Relaxed surfaces of Tl2Sc5LuTe10 (Pm)

Miller indices refer to the conventional cell with roughly a = 14.5 Å, b = 4.2 Å, c = 10.3 Å, beta = 104.6°. A slab's termination, or an adsorbate's site, needn't be the most stable one. Unless it was free, the lattice is the bulk crystal's, which may come from another functional.

A (10-2) slab (3 Lu, 15 Sc, 30 Te and 6 Tl atoms), relaxed in r2SCAN with the first 34 atoms held:
54
Lattice="4.1969 0 0 0 27.8516 0 0 0 32.779" pbc="T T F"
Lu 0 22.066 12.229
Te 0 27.23 12.215
Sc 0 14.56 12.446
Tl 2.098 9.087 12.67
Te 2.098 3.328 12.952
Te 2.098 20.203 13.156
Te 0 11.848 13.34
Sc 2.098 25.418 13.581
Sc 0 1.714 14.064
Te 2.098 15.303 14.3
Te 0 6.757 14.493
Te 0 23.828 14.737
Tl 0 18.014 15.06
Sc 2.098 12.594 15.19
Sc 2.098 4.997 15.434
Te 2.098 27.752 15.429
Te 2.098 9.867 16.161
Te 0 3.228 16.505
Lu 0 8.017 17.278
Te 0 13.18 17.265
Sc 0 0.511 17.495
Tl 2.098 22.889 17.719
Te 2.098 17.13 18.002
Te 2.098 6.153 18.206
Te 0 25.65 18.389
Sc 2.098 11.368 18.63
Sc 0 15.516 19.114
Te 2.098 1.253 19.35
Te 0 20.559 19.543
Te 0 9.779 19.786
Tl 0 3.964 20.109
Sc 2.098 26.396 20.239
Te 2.098 13.703 20.479
Sc 2.098 18.799 20.484
Tl 2.098 23.31 7.911
Te 2.098 17.366 7.984
Te 0 26.207 8.274
Sc 0 15.907 9.248
Te 0 20.858 9.455
Sc 2.098 26.531 10.125
Te 2.098 14.025 10.329
Sc 2.098 19.057 10.365
Te 2.098 23.912 11.117
Te 0 17.384 11.6
Te 2.098 23.557 21.067
Te 0 17.033 21.556
Lu 0 21.806 22.352
Te 0 26.913 22.362
Sc 0 14.41 22.548
Te 2.098 19.905 23.239
Sc 2.098 25.032 23.44
Te 2.098 14.694 24.411
Tl 0 17.508 24.826
Te 0 23.614 24.755
